Relaxed point defects in W2Se6Si (Aem2)

Each is one defect in a periodic cell, named by the atoms that it adds and removes. Nearby atoms may have rearranged, and its site needn't be the most stable one. Unless it was free, the lattice is the bulk crystal's, which may come from another functional.

One interstitial H atom (HSe48Si8W16, charge -1), loosely relaxed in r2SCAN+rVV10:
73
Lattice="13.138 0 0 6.569 0 -11.5127 6.569 12.3787 -2.8782" pbc="T T T"
Si 19.701 12.368 -12.779
Se 9.034 4.517 -12.486
Se 12.32 4.518 -12.477
Se 15.603 4.527 -12.482
Se 18.885 4.516 -12.476
Se 12.314 7.85 -12.482
Se 18.89 7.847 -12.478
Se 22.173 7.837 -12.487
Se 15.6 7.855 -12.48
Se 13.867 11.303 -11.651
W 10.677 6.18 -11.522
W 13.958 6.189 -11.516
W 17.245 6.189 -11.519
W 20.529 6.177 -11.517
Se 20.991 11.078 -11.416
Se 7.806 1.253 -11.286
Se 14.402 1.25 -11.303
H 18.157 1.602 -10.813
Si 18.98 0.573 -10.112
Si 12.934 12.321 -9.949
Si 19.821 12.302 -9.898
Se 7.38 4.516 -9.596
Se 10.673 4.521 -9.604
Se 13.955 4.527 -9.598
Se 17.238 4.528 -9.606
Se 10.668 7.843 -9.61
Se 20.526 7.843 -9.601
Se 13.954 7.859 -9.604
Se 17.241 7.853 -9.607
W 9.029 6.18 -8.641
W 12.316 6.19 -8.636
W 15.598 6.192 -8.644
W 18.882 6.187 -8.634
Se 11.906 1.161 -8.385
Se 18.604 11.1 -8.407
Se 11.875 11.035 -8.348
Se 18.026 1.298 -8.13
Si 13.186 12.331 -7.042
Si 19.895 12.373 -7.011
Se 5.756 4.528 -6.715
Se 9.033 4.523 -6.725
Se 12.321 4.523 -6.719
Se 15.604 4.528 -6.732
Se 9.037 7.848 -6.731
Se 12.32 7.848 -6.716
Se 15.605 7.851 -6.728
Se 18.889 7.852 -6.715
W 7.395 6.191 -5.754
W 10.676 6.186 -5.763
W 13.963 6.187 -5.759
W 17.246 6.186 -5.763
Se 7.827 1.097 -5.684
Se 14.633 1.1 -5.649
Se 7.981 11.189 -5.511
Se 14.493 11.205 -5.539
Se 4.102 4.52 -3.853
Se 7.389 4.52 -3.844
Se 10.666 4.527 -3.848
Se 13.956 4.517 -3.848
Se 10.671 7.846 -3.848
Se 13.956 7.848 -3.84
Se 17.239 7.843 -3.848
Se 7.383 7.854 -3.837
W 5.745 6.181 -2.881
W 9.027 6.19 -2.881
W 12.316 6.182 -2.881
W 15.598 6.179 -2.887
Se 18.319 11.172 -2.896
Se 12.062 1.307 -2.803
Se 5.359 1.238 -2.738
Se 11.841 11.207 -2.733
Si 6.597 0.036 -1.27
Si 13.193 0.028 -1.242

One interstitial H atom (HSe120Si20W40, charge +1), relaxed in r2SCAN+rVV10:
181
Lattice="13.138 0 -11.5127 13.138 12.3787 2.8782 13.138 -12.3787 2.8782" pbc="T T T"
Si 13.144 -0.001 -9.897
Si 19.71 0.001 -9.892
Se 18.896 -4.521 -9.584
Se 17.24 4.527 -9.604
Se 20.521 4.523 -9.592
W 20.534 -6.188 -8.626
W 23.818 -6.189 -8.636
W 18.882 6.191 -8.631
W 22.161 6.191 -8.634
W 25.435 6.19 -8.62
Se 14.419 -1.218 -8.456
Se 20.984 -1.219 -8.453
Se 11.866 1.215 -8.459
Se 18.432 1.218 -8.454
Se 25.003 1.214 -8.458
Se 25.006 11.159 -8.459
Si 13.14 -0.002 -7.019
Si 19.708 0 -7.016
Si 26.279 -0.004 -7.019
Si 32.848 -0.001 -7.014
Se 20.53 -7.855 -6.711
Se 23.813 -7.852 -6.723
Se 27.096 -7.855 -6.717
Se 13.954 -4.524 -6.715
Se 17.242 -4.527 -6.725
Se 20.53 -4.522 -6.711
Se 23.812 -4.526 -6.724
Se 27.096 -4.522 -6.716
Se 30.378 -4.525 -6.726
Se 33.659 -4.521 -6.714
Se 15.605 4.527 -6.728
Se 18.887 4.523 -6.717
Se 22.168 4.528 -6.72
Se 25.45 4.523 -6.706
Se 28.742 4.523 -6.722
Se 32.034 4.523 -6.706
Se 18.887 7.858 -6.717
Se 22.168 7.854 -6.72
Se 25.45 7.857 -6.706
Se 28.742 7.857 -6.722
W 15.598 -6.189 -5.76
W 18.887 -6.188 -5.754
W 22.171 -6.188 -5.757
W 25.455 -6.188 -5.754
W 28.737 -6.188 -5.76
W 17.246 6.191 -5.762
W 20.524 6.191 -5.752
W 23.808 6.19 -5.753
W 27.097 6.19 -5.756
W 30.383 6.19 -5.763
Se 11.866 -1.222 -5.579
Se 18.432 -1.219 -5.576
Se 25.003 -1.221 -5.579
Se 31.57 -1.218 -5.576
Se 14.417 1.215 -5.579
Se 20.983 1.22 -5.577
Se 27.554 1.214 -5.579
Se 34.121 1.22 -5.575
Si 6.568 0.001 -4.138
Si 13.143 -0.005 -4.141
Si 19.708 0 -4.139
Si 26.278 -0.004 -4.14
Si 32.845 0.001 -4.138
Se 28.743 -4.525 -3.85
Se 17.242 4.526 -3.854
Se 17.241 7.855 -3.854
Se 15.606 -7.851 -3.846
Se 18.892 -7.853 -3.836
Se 22.178 -7.851 -3.844
Se 25.459 -7.856 -3.84
Se 12.319 -4.523 -3.836
Se 15.606 -4.527 -3.846
Se 18.892 -4.523 -3.836
Se 22.177 -4.526 -3.844
Se 25.459 -4.521 -3.84
Se 10.675 4.529 -3.845
Se 13.954 4.523 -3.846
Se 20.52 4.525 -3.835
Se 23.803 4.527 -3.841
Se 27.092 4.526 -3.837
Se 30.38 4.529 -3.846
Se 20.52 7.856 -3.835
Se 23.803 7.854 -3.841
W 13.961 -6.188 -2.875
W 17.248 -6.189 -2.881
W 20.534 -6.188 -2.873
W 23.82 -6.188 -2.88
W 27.098 -6.188 -2.879
W 12.32 6.191 -2.872
W 15.597 6.191 -2.897
W 18.877 6.191 -2.87
W 22.161 6.191 -2.877
W 25.447 6.19 -2.875
Se 20.982 -11.16 -2.698
Se 7.844 -1.218 -2.698
Se 14.418 -1.224 -2.701
Se 20.983 -1.217 -2.699
Se 27.557 -1.219 -2.702
Se 34.122 -1.218 -2.699
Se 5.291 1.219 -2.699
Se 11.865 1.212 -2.7
Se 18.43 1.217 -2.699
Se 25.004 1.216 -2.699
Se 31.569 1.218 -2.698
Se 18.431 11.162 -2.699
Si 6.568 0.003 -1.261
Si 13.141 -0.007 -1.263
Si 19.707 -0.001 -1.26
Si 26.283 0 -1.262
Si 32.846 0.001 -1.261
Se 13.959 -7.854 -0.959
Se 17.244 -7.851 -0.968
Se 20.528 -7.854 -0.958
Se 7.397 -4.521 -0.955
Se 10.676 -4.525 -0.966
Se 13.959 -4.523 -0.959
Se 17.243 -4.527 -0.968
Se 20.528 -4.522 -0.957
Se 23.812 -4.527 -0.967
Se 27.092 -4.52 -0.968
Se 9.038 4.529 -0.965
Se 12.319 4.519 -0.959
Se 15.605 4.511 -0.999
Se 18.889 4.52 -0.958
Se 22.171 4.529 -0.964
Se 25.457 4.525 -0.958
Se 12.319 7.862 -0.959
Se 15.604 7.87 -0.999
Se 18.889 7.862 -0.958
Se 22.171 7.852 -0.964
W 9.035 -6.188 0
W 12.318 -6.189 0.004
W 15.601 -6.189 -0.003
W 18.887 -6.188 0.004
W 22.171 -6.188 0
W 10.682 6.19 0.001
W 13.95 6.19 -0.002
W 17.256 6.19 -0.007
W 20.523 6.191 0.008
W 23.813 6.19 0.001
Se 5.294 -1.215 0.182
Se 11.866 -1.224 0.177
Se 18.43 -1.219 0.179
Se 25.007 -1.219 0.178
Se 7.845 1.219 0.179
Se 14.418 1.211 0.177
Se 20.981 1.219 0.18
Se 27.558 1.219 0.177
H 15.599 6.191 0.959
Si 13.141 -0.007 1.616
Si 19.706 -0.002 1.618
Si 26.282 0.002 1.615
Se 9.041 -7.852 1.913
Se 12.324 -7.854 1.92
Se 15.608 -7.851 1.91
Se 18.891 -7.854 1.92
Se 9.041 -4.525 1.914
Se 12.324 -4.523 1.92
Se 15.608 -4.526 1.909
Se 18.891 -4.522 1.92
Se 22.176 -4.526 1.913
Se 10.661 4.527 1.914
Se 13.926 4.507 1.938
Se 17.269 4.51 1.929
Se 20.535 4.523 1.923
Se 23.814 4.527 1.912
Se 10.661 7.854 1.914
Se 13.926 7.874 1.938
Se 17.269 7.87 1.929
W 13.964 -6.188 2.882
W 17.248 -6.188 2.876
W 20.531 -6.188 2.885
W 15.597 6.19 2.888
W 18.899 6.19 2.893
Se 14.42 -11.161 3.056
Se 14.418 -1.222 3.056
Se 20.983 -1.217 3.057
Se 27.559 -1.216 3.056
Se 18.431 1.215 3.06
Se 25.006 1.218 3.055
Si 26.281 0.001 4.494

One interstitial H atom (HSe120Si20W40, atomic moments summing to 0.9 μB), loosely relaxed in r2SCAN+rVV10:
181
Lattice="13.138 0 -11.5127 13.138 12.3787 2.8782 13.138 -12.3787 2.8782" pbc="T T T"
Si 13.141 0.002 -9.895
Si 19.706 -0.002 -9.895
Se 18.883 -4.526 -9.597
Se 17.237 4.527 -9.601
Se 20.519 4.523 -9.592
W 20.524 -6.189 -8.629
W 23.813 -6.189 -8.636
W 18.88 6.19 -8.63
W 22.156 6.19 -8.633
W 25.424 6.19 -8.608
Se 14.415 -1.215 -8.453
Se 20.983 -1.22 -8.455
Se 11.864 1.222 -8.457
Se 18.434 1.22 -8.455
Se 25.002 1.221 -8.455
Se 25.006 11.161 -8.457
Si 13.138 0.004 -7.017
Si 19.708 -0.001 -7.017
Si 26.278 0.001 -7.017
Si 32.845 0.002 -7.017
Se 20.524 -7.856 -6.715
Se 23.808 -7.851 -6.723
Se 27.093 -7.854 -6.712
Se 13.957 -4.525 -6.709
Se 17.241 -4.531 -6.723
Se 20.524 -4.523 -6.715
Se 23.808 -4.528 -6.723
Se 27.093 -4.524 -6.713
Se 30.375 -4.527 -6.723
Se 33.656 -4.523 -6.714
Se 15.606 4.529 -6.72
Se 18.889 4.523 -6.715
Se 22.174 4.525 -6.722
Se 25.449 4.523 -6.696
Se 28.738 4.506 -6.708
Se 32.021 4.526 -6.719
Se 18.889 7.856 -6.715
Se 22.174 7.854 -6.722
Se 25.449 7.857 -6.696
Se 28.738 7.873 -6.708
W 15.6 -6.189 -5.753
W 18.887 -6.189 -5.75
W 22.166 -6.189 -5.758
W 25.451 -6.189 -5.75
W 28.734 -6.189 -5.755
W 17.251 6.19 -5.759
W 20.533 6.19 -5.761
W 30.373 6.189 -5.765
W 23.809 6.19 -5.747
W 27.101 6.19 -5.748
Se 11.866 -1.219 -5.577
Se 18.433 -1.222 -5.58
Se 25.003 -1.219 -5.579
Se 31.573 -1.22 -5.577
Se 14.414 1.223 -5.577
Se 20.98 1.22 -5.576
Se 27.552 1.219 -5.576
Se 34.119 1.221 -5.577
Si 6.569 0 -4.138
Si 13.141 0.001 -4.139
Si 19.706 -0.003 -4.139
Si 26.277 -0.001 -4.138
Si 32.846 0.001 -4.138
Se 15.608 -7.853 -3.842
Se 18.891 -7.854 -3.834
Se 22.176 -7.851 -3.844
Se 25.459 -7.855 -3.834
Se 12.326 -4.522 -3.833
Se 15.608 -4.526 -3.842
Se 18.891 -4.524 -3.834
Se 22.175 -4.528 -3.844
Se 25.458 -4.523 -3.834
Se 28.743 -4.528 -3.842
Se 10.675 4.53 -3.841
Se 13.961 4.526 -3.831
Se 17.249 4.526 -3.847
Se 20.531 4.529 -3.841
Se 23.812 4.524 -3.84
Se 27.095 4.526 -3.831
Se 30.378 4.531 -3.845
Se 17.249 7.853 -3.847
Se 20.531 7.851 -3.841
Se 23.812 7.855 -3.84
W 13.965 -6.189 -2.871
W 17.248 -6.189 -2.878
W 20.532 -6.189 -2.872
W 23.817 -6.189 -2.878
W 27.098 -6.189 -2.871
W 12.319 6.19 -2.861
W 15.612 6.19 -2.888
W 18.895 6.19 -2.863
W 22.175 6.19 -2.881
W 25.45 6.19 -2.867
Se 20.982 -11.158 -2.698
Se 7.847 -1.215 -2.697
Se 14.415 -1.218 -2.698
Se 20.983 -1.22 -2.698
Se 27.554 -1.219 -2.7
Se 34.119 -1.219 -2.698
Se 5.294 1.219 -2.699
Se 11.865 1.22 -2.699
Se 18.429 1.214 -2.701
Se 25.005 1.22 -2.697
Se 31.571 1.222 -2.701
Se 18.43 11.164 -2.701
Si 6.568 0.001 -1.26
Si 13.141 0.003 -1.261
Si 19.707 0 -1.26
Si 26.282 0.001 -1.26
Si 32.845 0.003 -1.261
Se 13.957 -7.854 -0.955
Se 17.241 -7.851 -0.966
Se 20.527 -7.855 -0.956
Se 7.386 -4.525 -0.963
Se 10.673 -4.525 -0.966
Se 13.957 -4.524 -0.955
Se 17.241 -4.527 -0.966
Se 20.527 -4.524 -0.956
Se 23.813 -4.529 -0.963
Se 27.099 -4.525 -0.953
Se 9.038 4.529 -0.964
Se 15.608 4.522 -0.978
Se 18.93 4.474 -0.981
Se 22.183 4.533 -0.966
Se 25.464 4.523 -0.955
Se 22.183 7.847 -0.966
Se 15.607 7.857 -0.978
Se 18.93 7.905 -0.981
Se 12.325 4.52 -0.95
Se 12.325 7.86 -0.95
W 17.352 6.189 -0.092
W 9.03 -6.189 -0.007
W 12.315 -6.189 0.007
W 15.599 -6.189 0
W 18.885 -6.189 0.005
W 22.169 -6.189 0
W 10.68 6.19 0.002
W 13.939 6.19 0.034
W 20.522 6.189 -0.01
W 23.826 6.19 0.004
Se 5.297 -1.224 0.179
Se 11.866 -1.218 0.178
Se 18.433 -1.22 0.179
Se 25.007 -1.219 0.18
Se 7.843 1.22 0.18
Se 14.413 1.225 0.179
Se 20.984 1.216 0.181
Se 27.555 1.222 0.179
H 15.591 6.19 1.028
Si 13.139 0.003 1.616
Si 19.706 0 1.619
Si 26.282 0.001 1.618
Se 12.319 -7.854 1.922
Se 15.605 -7.851 1.912
Se 18.888 -7.855 1.921
Se 9.032 -7.849 1.909
Se 9.032 -4.53 1.909
Se 12.319 -4.524 1.922
Se 15.604 -4.527 1.912
Se 18.888 -4.524 1.921
Se 22.175 -4.528 1.914
Se 10.655 4.527 1.917
Se 17.237 4.534 1.905
Se 20.524 4.526 1.915
Se 23.811 4.525 1.912
Se 17.237 7.844 1.905
Se 10.655 7.853 1.917
Se 13.901 4.496 1.952
Se 13.901 7.883 1.952
W 13.96 -6.189 2.884
W 17.245 -6.189 2.878
W 20.527 -6.189 2.886
W 15.538 6.189 2.929
W 18.891 6.189 2.881
Se 14.416 -11.157 3.057
Se 14.414 -1.217 3.055
Se 20.982 -1.219 3.058
Se 27.557 -1.219 3.058
Se 18.434 1.224 3.057
Se 25.007 1.221 3.056
Si 26.282 0.002 4.495
